Relaxed structures from a DFT study of C on Ga's site at the Ga core of the 30° Shockley partial in GaAs (F-43m)

They can include metastable forms and reference structures, such as a clean host or a free molecule. Learned potentials proposed many of the starting structures, and made any amorphous part.

The defect in the dipole's cell (As288CGa287, charge -1), relaxed in r2SCAN:
576
Lattice="21.4436 -19.6645 0.9696 20.3312 19.6645 -0.8532 0 0 16.0337" pbc="T T T"
As 12.496 9.406 -0.363
Ga 28.734 10.245 -0.293
As 17.191 6.132 -0.187
As 24.151 6.131 -0.156
Ga 19.509 6.944 -0.155
Ga 26.454 6.956 -0.21
As 19.489 9.399 -0.166
As 26.433 9.404 -0.212
Ga 14.825 10.219 -0.237
Ga 21.806 10.216 -0.16
As 14.852 12.685 -0.211
Ga 24.128 13.495 -0.153
Ga 17.244 3.675 -0.122
As 21.814 12.669 -0.123
Ga 17.186 13.492 -0.133
As 24.163 15.944 -0.076
Ga 15.105 0.396 0.031
Ga 22.038 0.402 0.043
As 17.244 15.948 -0.049
Ga 19.579 16.776 -0.016
As 12.832 -0.43 0.115
Ga 26.888 -2.844 0.243
Ga 12.935 -2.878 0.26
Ga 10.707 -6.166 0.433
As 10.669 -3.741 0.431
As 31.594 -3.589 0.382
Ga 31.613 -6.081 0.494
As 8.4 -6.986 0.592
Ga 6.143 -2.877 0.725
Ga 33.879 -2.755 0.9
As 6.253 -0.421 0.913
Ga 3.988 0.41 0.943
As 41.184 -0.424 1.114
Ga 38.906 0.421 1.161
As 4.238 2.867 1.212
Ga 6.612 3.647 1.296
As 6.649 6.121 1.384
As 33.862 -0.216 1.48
Ga 34.466 3.66 1.544
As 34.493 6.121 1.546
Ga 8.991 6.916 1.557
Ga 11.33 10.247 1.614
As 11.413 2.787 1.699
As 13.685 6.122 1.72
Ga 29.913 6.994 1.657
As 29.898 9.433 1.685
As 9.426 -0.561 1.785
As 32.173 2.694 1.776
Ga 13.717 3.656 1.798
Ga 27.661 3.703 1.843
As 27.619 6.151 1.785
Ga 16.008 6.943 1.802
Ga 22.986 6.944 1.849
As 15.998 9.406 1.781
As 22.962 9.395 1.841
Ga 18.323 10.217 1.835
Ga 25.271 10.216 1.802
As 25.268 12.662 1.836
As 18.426 2.856 1.904
As 25.377 2.862 1.902
Ga 20.735 3.672 1.914
As 20.676 6.126 1.858
As 18.34 12.676 1.873
Ga 20.664 13.493 1.891
As 23.241 -0.418 2.041
As 30.386 -0.207 2.008
Ga 25.541 0.412 2
As 20.714 15.949 1.977
Ga 23.04 16.781 1.956
As 16.246 -0.414 2.08
Ga 11.602 0.339 2.108
Ga 18.55 0.404 2.05
As 18.734 -16.783 2.215
Ga 21.054 -15.954 2.183
As 21.052 -3.687 2.185
Ga 16.385 -2.865 2.201
Ga 23.363 -2.87 2.188
As 21.117 -13.497 2.257
Ga 16.479 -12.704 2.317
Ga 23.444 -12.678 2.27
As 16.493 -10.246 2.332
As 23.469 -10.215 2.293
Ga 18.807 -9.417 2.29
Ga 25.799 -9.398 2.339
As 18.791 -6.962 2.268
As 25.805 -6.926 2.308
Ga 14.145 -6.136 2.335
Ga 21.105 -6.141 2.255
As 14.09 -3.688 2.277
As 28.125 -3.595 2.289
Ga 11.869 -9.4 2.444
Ga 28.137 -6.085 2.379
Ga 30.475 -2.732 2.355
C 32.176 0.714 2.365
As 30.452 -10.263 2.485
As 11.841 -6.953 2.451
As 32.793 -6.935 2.529
Ga 9.527 -2.856 2.455
Ga 7.244 -6.183 2.62
Ga 35.127 -6.132 2.738
As 7.258 -3.751 2.691
As 35.175 -3.656 2.821
Ga 37.542 -2.886 2.928
As 2.849 -0.417 2.96
Ga 0.558 0.416 3.031
Ga 7.56 0.372 2.951
As 37.739 -0.429 3.128
Ga 35.482 0.417 3.274
As 7.779 2.825 3.325
As 35.652 2.877 3.495
Ga 33.377 7.001 3.55
Ga 10.152 3.577 3.615
As 10.163 6.07 3.601
As 31.061 6.231 3.649
As 12.494 9.406 3.648
Ga 31.052 3.818 3.684
Ga 12.489 6.925 3.698
Ga 28.743 10.224 3.715
As 14.922 2.844 3.841
As 28.804 2.895 3.846
As 17.185 6.126 3.822
Ga 26.457 6.962 3.797
As 19.487 9.397 3.842
As 26.432 9.408 3.796
Ga 14.821 10.229 3.769
Ga 21.805 10.215 3.85
As 14.839 12.701 3.793
As 21.913 2.855 3.927
Ga 17.24 3.667 3.89
Ga 24.21 3.679 3.902
As 24.156 6.131 3.85
Ga 19.505 6.941 3.855
As 21.814 12.67 3.887
Ga 17.176 13.496 3.877
Ga 24.131 13.492 3.859
As 24.171 15.946 3.94
As 19.765 -0.416 4.045
As 26.686 -0.409 4.025
Ga 22.062 0.404 4.029
Ga 28.963 0.435 3.964
As 17.225 15.954 3.971
Ga 19.562 16.779 3.993
Ga 15.049 0.393 4.079
As 22.19 -16.785 4.18
Ga 24.53 -15.965 4.189
Ga 17.615 -15.946 4.24
As 17.575 -3.689 4.198
As 24.553 -3.683 4.213
Ga 19.875 -2.868 4.174
Ga 26.869 -2.853 4.249
As 12.74 -0.437 4.184
As 17.65 -13.497 4.302
As 24.593 -13.504 4.276
Ga 19.965 -12.677 4.267
Ga 26.931 -12.698 4.342
As 19.977 -10.223 4.29
Ga 15.348 -9.408 4.34
Ga 22.296 -9.406 4.291
As 15.325 -6.962 4.32
As 22.282 -6.951 4.267
Ga 17.629 -6.14 4.268
Ga 24.603 -6.138 4.293
Ga 12.927 -2.881 4.293
As 13.043 -10.229 4.414
As 26.958 -10.228 4.358
As 29.305 -6.93 4.409
As 31.684 -3.598 4.41
Ga 29.29 -9.413 4.461
Ga 10.679 -6.13 4.477
Ga 31.634 -6.087 4.5
As 10.629 -3.671 4.492
As 8.393 -6.999 4.605
Ga 32.28 0.675 4.585
Ga 6.163 -2.905 4.738
Ga 34.045 -2.86 4.851
As 6.338 -0.442 4.92
Ga 4.046 0.412 4.974
As 41.132 -0.419 5.122
As 34.318 -0.431 5.23
Ga 38.838 0.418 5.193
As 4.241 2.872 5.224
Ga 6.598 3.678 5.303
As 6.644 6.14 5.393
Ga 34.507 3.777 5.48
As 34.536 6.207 5.534
As 32.239 2.933 5.58
Ga 8.989 6.922 5.567
Ga 11.327 10.248 5.626
As 11.377 2.772 5.718
As 13.673 6.106 5.733
Ga 29.912 6.982 5.695
As 29.901 9.42 5.704
Ga 13.712 3.634 5.812
Ga 27.643 3.71 5.837
As 27.614 6.154 5.796
Ga 16 6.935 5.81
As 15.991 9.4 5.785
Ga 18.319 10.211 5.843
Ga 25.27 10.208 5.814
As 30.312 -0.325 5.883
As 18.438 2.857 5.91
As 25.365 2.861 5.913
Ga 20.744 3.673 5.922
As 20.679 6.127 5.866
Ga 22.989 6.942 5.856
As 22.96 9.393 5.85
As 18.335 12.669 5.877
As 25.26 12.653 5.853
Ga 20.659 13.49 5.899
As 16.315 -0.426 6.048
Ga 18.6 0.405 6.033
Ga 25.516 0.41 6.023
As 20.705 15.945 5.981
Ga 23.027 16.779 5.963
As 23.224 -0.419 6.051
As 18.722 -16.787 6.233
Ga 21.045 -15.959 6.198
As 21.053 -3.685 6.19
Ga 16.414 -2.878 6.198
Ga 23.363 -2.87 6.195
As 21.108 -13.501 6.266
Ga 16.512 -12.66 6.318
Ga 23.435 -12.683 6.279
As 16.511 -10.215 6.336
As 23.459 -10.223 6.301
Ga 18.821 -9.402 6.297
As 18.798 -6.951 6.274
As 25.786 -6.947 6.316
Ga 14.167 -6.165 6.333
Ga 21.11 -6.137 6.262
As 14.126 -3.717 6.267
As 28.089 -3.649 6.285
Ga 30.411 -2.768 6.302
Ga 11.615 0.357 6.253
Ga 11.883 -9.447 6.432
Ga 25.787 -9.412 6.351
As 11.873 -7.014 6.42
Ga 28.114 -6.117 6.386
As 30.45 -10.26 6.494
As 32.79 -6.936 6.548
Ga 7.238 -6.21 6.637
Ga 9.534 -3.007 6.617
As 7.229 -3.775 6.729
Ga 35.126 -6.146 6.772
As 35.171 -3.684 6.881
As 2.829 -0.419 6.944
Ga 37.516 -2.87 6.956
Ga 0.547 0.419 7.009
Ga 7.335 0.403 7.02
As 37.636 -0.404 7.179
As 9.52 -0.626 7.289
Ga 35.34 0.478 7.32
As 7.752 2.834 7.328
As 35.582 2.923 7.481
Ga 10.149 3.579 7.647
As 10.152 6.069 7.612
Ga 33.38 6.987 7.562
Ga 31.083 3.691 7.651
As 31.085 6.147 7.658
Ga 12.484 6.921 7.71
As 12.491 9.401 7.657
Ga 28.735 10.217 7.725
As 14.948 2.844 7.848
As 28.806 2.886 7.824
As 17.192 6.135 7.831
Ga 26.455 6.95 7.812
As 26.431 9.395 7.807
Ga 14.822 10.215 7.782
As 14.846 12.679 7.81
Ga 29.025 0.45 7.871
As 21.915 2.853 7.939
Ga 17.257 3.679 7.895
Ga 24.212 3.677 7.915
As 24.153 6.127 7.861
Ga 19.511 6.945 7.864
As 19.485 9.4 7.853
Ga 21.803 10.214 7.861
As 21.803 12.667 7.899
Ga 17.177 13.491 7.883
Ga 24.118 13.485 7.873
As 26.723 -0.408 8.013
Ga 22.055 0.401 8.044
As 17.231 15.948 7.972
As 24.136 15.935 7.954
Ga 19.562 16.778 8.001
As 12.967 -0.467 8.142
As 19.762 -0.417 8.06
Ga 15.215 0.4 8.056
As 22.187 -16.786 8.19
Ga 17.574 -15.951 8.248
Ga 24.525 -15.965 8.205
As 17.582 -3.692 8.21
As 24.548 -3.685 8.22
Ga 19.88 -2.869 8.183
Ga 26.865 -2.857 8.247
As 17.64 -13.496 8.311
As 24.589 -13.505 8.284
Ga 19.956 -12.68 8.278
As 19.974 -10.224 8.3
Ga 22.292 -9.41 8.301
As 15.33 -6.969 8.333
As 22.278 -6.953 8.276
Ga 17.633 -6.143 8.278
Ga 24.598 -6.142 8.302
Ga 12.993 -2.929 8.289
Ga 26.927 -12.705 8.362
As 13.043 -10.24 8.428
As 26.953 -10.236 8.371
Ga 15.349 -9.416 8.352
As 29.295 -6.938 8.419
As 31.639 -3.581 8.401
Ga 29.285 -9.417 8.473
Ga 10.742 -6.307 8.47
Ga 31.619 -6.068 8.508
As 10.76 -3.903 8.484
As 8.403 -7.016 8.614
Ga 6.112 -2.903 8.762
Ga 33.99 -2.809 8.879
As 6.144 -0.438 8.963
Ga 3.897 0.422 9.011
As 41.153 -0.421 9.112
Ga 38.873 0.42 9.167
As 4.218 2.87 9.244
As 34.155 -0.368 9.302
Ga 6.595 3.65 9.338
As 6.64 6.12 9.411
Ga 34.482 3.759 9.531
As 34.529 6.195 9.557
Ga 8.984 6.914 9.584
Ga 11.323 10.249 9.633
As 11.428 2.789 9.712
As 32.188 2.987 9.681
As 13.687 6.122 9.739
Ga 29.917 6.979 9.677
As 29.905 9.415 9.703
As 9.582 -0.642 9.85
Ga 13.741 3.658 9.816
As 27.625 6.134 9.801
Ga 16.01 6.947 9.822
As 15.992 9.409 9.804
Ga 25.276 10.212 9.822
As 30.043 -0.409 9.945
As 18.443 2.858 9.921
As 25.383 2.856 9.919
Ga 20.748 3.674 9.933
Ga 27.675 3.683 9.86
As 20.684 6.127 9.875
Ga 22.995 6.942 9.868
As 22.966 9.394 9.859
Ga 18.318 10.219 9.855
As 18.327 12.677 9.894
As 25.271 12.658 9.856
Ga 20.65 13.492 9.913
Ga 25.532 0.406 10.012
As 20.685 15.947 10
Ga 23.005 16.776 9.983
As 16.34 -0.423 10.09
As 23.235 -0.42 10.058
Ga 11.782 0.365 10.097
Ga 18.621 0.407 10.066
As 18.711 -16.785 10.231
Ga 21.033 -15.958 10.203
As 21.052 -3.685 10.203
Ga 16.43 -2.876 10.214
Ga 23.361 -2.871 10.204
As 21.104 -13.503 10.275
Ga 16.503 -12.664 10.332
Ga 23.43 -12.689 10.29
As 23.451 -10.23 10.312
Ga 18.818 -9.403 10.307
As 18.797 -6.952 10.287
As 25.769 -6.963 10.327
Ga 14.176 -6.168 10.349
Ga 21.107 -6.138 10.272
As 14.146 -3.72 10.295
As 28.051 -3.681 10.296
Ga 30.366 -2.823 10.326
As 16.508 -10.218 10.35
Ga 25.779 -9.424 10.362
Ga 28.091 -6.14 10.394
Ga 9.587 -3.037 10.448
Ga 32.165 0.649 10.371
As 30.447 -10.267 10.504
Ga 11.895 -9.469 10.462
As 11.894 -7.045 10.469
As 32.787 -6.935 10.549
Ga 7.253 -6.2 10.645
As 7.262 -3.76 10.713
Ga 35.126 -6.149 10.775
As 35.175 -3.69 10.866
Ga 7.488 0.34 10.927
Ga 37.53 -2.889 10.96
As 2.748 -0.423 10.991
Ga 0.474 0.419 11.054
As 37.763 -0.436 11.174
Ga 35.495 0.377 11.275
As 7.811 2.786 11.327
As 35.606 2.862 11.485
As 10.165 6.059 11.616
Ga 33.384 7 11.582
Ga 10.187 3.562 11.658
Ga 31.076 3.847 11.697
As 31.058 6.256 11.695
Ga 12.488 6.926 11.717
As 12.491 9.407 11.665
Ga 28.753 10.203 11.741
As 28.838 2.864 11.85
As 17.193 6.131 11.838
Ga 26.47 6.954 11.814
As 26.439 9.399 11.814
Ga 14.817 10.232 11.798
As 14.831 12.703 11.834
As 14.943 2.848 11.858
As 21.923 2.854 11.949
Ga 17.254 3.674 11.904
Ga 24.222 3.672 11.922
As 24.166 6.125 11.87
Ga 19.511 6.944 11.871
As 19.489 9.399 11.858
Ga 21.806 10.216 11.866
As 21.812 12.669 11.901
Ga 17.167 13.498 11.904
Ga 24.127 13.492 11.875
As 24.164 15.941 11.947
Ga 28.907 0.388 11.971
As 17.208 15.955 12.006
Ga 19.543 16.78 12.024
As 12.867 -0.443 12.148
As 19.788 -0.413 12.087
As 26.634 -0.424 12.066
Ga 15.138 0.397 12.058
Ga 22.088 0.404 12.068
As 22.167 -16.786 12.203
Ga 24.513 -15.965 12.224
As 17.588 -3.686 12.23
As 24.533 -3.694 12.235
Ga 19.888 -2.865 12.2
Ga 17.571 -15.958 12.256
As 17.64 -13.502 12.32
As 24.582 -13.506 12.297
Ga 19.954 -12.683 12.288
As 19.969 -10.227 12.311
Ga 22.287 -9.413 12.312
As 22.27 -6.957 12.288
Ga 17.637 -6.137 12.293
Ga 24.589 -6.148 12.314
Ga 12.961 -2.9 12.279
Ga 26.845 -2.869 12.263
Ga 26.926 -12.714 12.377
As 26.952 -10.243 12.38
Ga 15.354 -9.405 12.367
As 15.335 -6.96 12.354
As 29.294 -6.942 12.423
As 31.648 -3.587 12.407
As 13.053 -10.235 12.459
Ga 29.284 -9.42 12.482
Ga 10.722 -6.213 12.463
Ga 31.62 -6.073 12.514
As 10.701 -3.786 12.468
As 8.411 -7.017 12.624
Ga 6.144 -2.876 12.752
Ga 32.246 0.638 12.845
Ga 34.021 -2.851 12.877
As 6.255 -0.426 12.926
Ga 3.986 0.403 12.965
As 41.095 -0.419 13.176
As 4.239 2.86 13.239
As 34.349 -0.437 13.302
Ga 38.8 0.415 13.255
Ga 6.623 3.612 13.337
As 6.654 6.097 13.41
Ga 34.5 3.762 13.505
As 32.228 2.952 13.641
As 34.536 6.196 13.565
Ga 8.991 6.91 13.585
Ga 11.324 10.252 13.642
As 9.435 -0.585 13.701
As 11.42 2.776 13.729
As 13.686 6.119 13.745
As 29.907 9.408 13.746
Ga 13.724 3.653 13.825
Ga 27.668 3.698 13.832
As 27.622 6.145 13.817
Ga 16.008 6.942 13.826
Ga 29.926 6.961 13.752
As 15.998 9.404 13.805
Ga 25.275 10.216 13.827
As 30.245 -0.35 13.939
As 18.438 2.858 13.93
As 25.383 2.858 13.937
Ga 20.745 3.673 13.94
As 20.683 6.127 13.881
Ga 22.993 6.944 13.87
As 22.965 9.395 13.864
Ga 18.324 10.214 13.86
As 18.34 12.67 13.895
As 25.273 12.662 13.861
Ga 20.662 13.49 13.915
As 20.711 15.943 13.995
Ga 23.033 16.779 13.975
As 16.301 -0.418 14.086
As 23.243 -0.415 14.107
Ga 11.608 0.321 14.124
Ga 18.59 0.406 14.065
Ga 25.546 0.409 14.087
Ga 21.025 -15.961 14.219
As 21.054 -3.681 14.222
Ga 16.404 -2.87 14.221
Ga 23.366 -2.867 14.225
As 18.697 -16.789 14.25
As 21.099 -13.504 14.287
Ga 16.507 -12.661 14.338
Ga 23.426 -12.686 14.301
As 23.453 -10.226 14.32
Ga 18.818 -9.4 14.32
As 25.777 -6.954 14.333
As 18.796 -6.949 14.303
Ga 21.108 -6.135 14.287
As 14.115 -3.7 14.297
As 28.067 -3.664 14.299
Ga 30.378 -2.783 14.311
As 16.508 -10.215 14.365
Ga 25.782 -9.417 14.368
Ga 14.16 -6.149 14.358
Ga 28.103 -6.128 14.396
As 30.449 -10.268 14.511
Ga 11.883 -9.438 14.473
As 11.869 -7.002 14.465
Ga 9.542 -2.869 14.47
As 32.783 -6.929 14.561
Ga 7.249 -6.177 14.643
As 7.26 -3.744 14.718
Ga 35.11 -6.118 14.81
As 35.13 -3.639 14.936
Ga 37.494 -2.863 14.992
As 2.822 -0.422 14.961
Ga 7.604 0.314 15.011
Ga 0.551 0.418 15.036
As 37.59 -0.4 15.272
Ga 35.258 0.48 15.404
As 7.807 2.789 15.358
As 35.577 2.913 15.512
As 10.167 6.068 15.624
Ga 33.375 6.979 15.595
Ga 10.17 3.575 15.655
Ga 31.112 3.603 15.72
As 31.103 6.089 15.731
Ga 12.49 6.927 15.722
Ga 29.125 0.486 15.949
As 14.934 2.85 15.865
As 28.804 2.902 15.853
Ga 24.213 3.681 15.929
As 21.914 2.854 15.957
As 19.738 -0.415 16.096
As 26.809 -0.395 16.088
As 22.191 -16.786 16.2
Ga 24.532 -15.965 16.215
As 17.562 -3.685 16.239
As 24.567 -3.674 16.246
Ga 19.866 -2.867 16.208
Ga 17.576 -15.957 16.277
As 17.635 -13.503 16.331
As 24.593 -13.505 16.298
Ga 19.954 -12.681 16.3
As 19.975 -10.225 16.32
Ga 22.294 -9.406 16.322
As 22.286 -6.949 16.297
Ga 17.619 -6.138 16.303
Ga 24.608 -6.132 16.323
Ga 26.936 -12.713 16.369
As 26.957 -10.24 16.382
Ga 15.339 -9.411 16.377
As 15.313 -6.96 16.363
As 29.291 -6.936 16.432
As 13.033 -10.238 16.47
Ga 29.285 -9.419 16.489
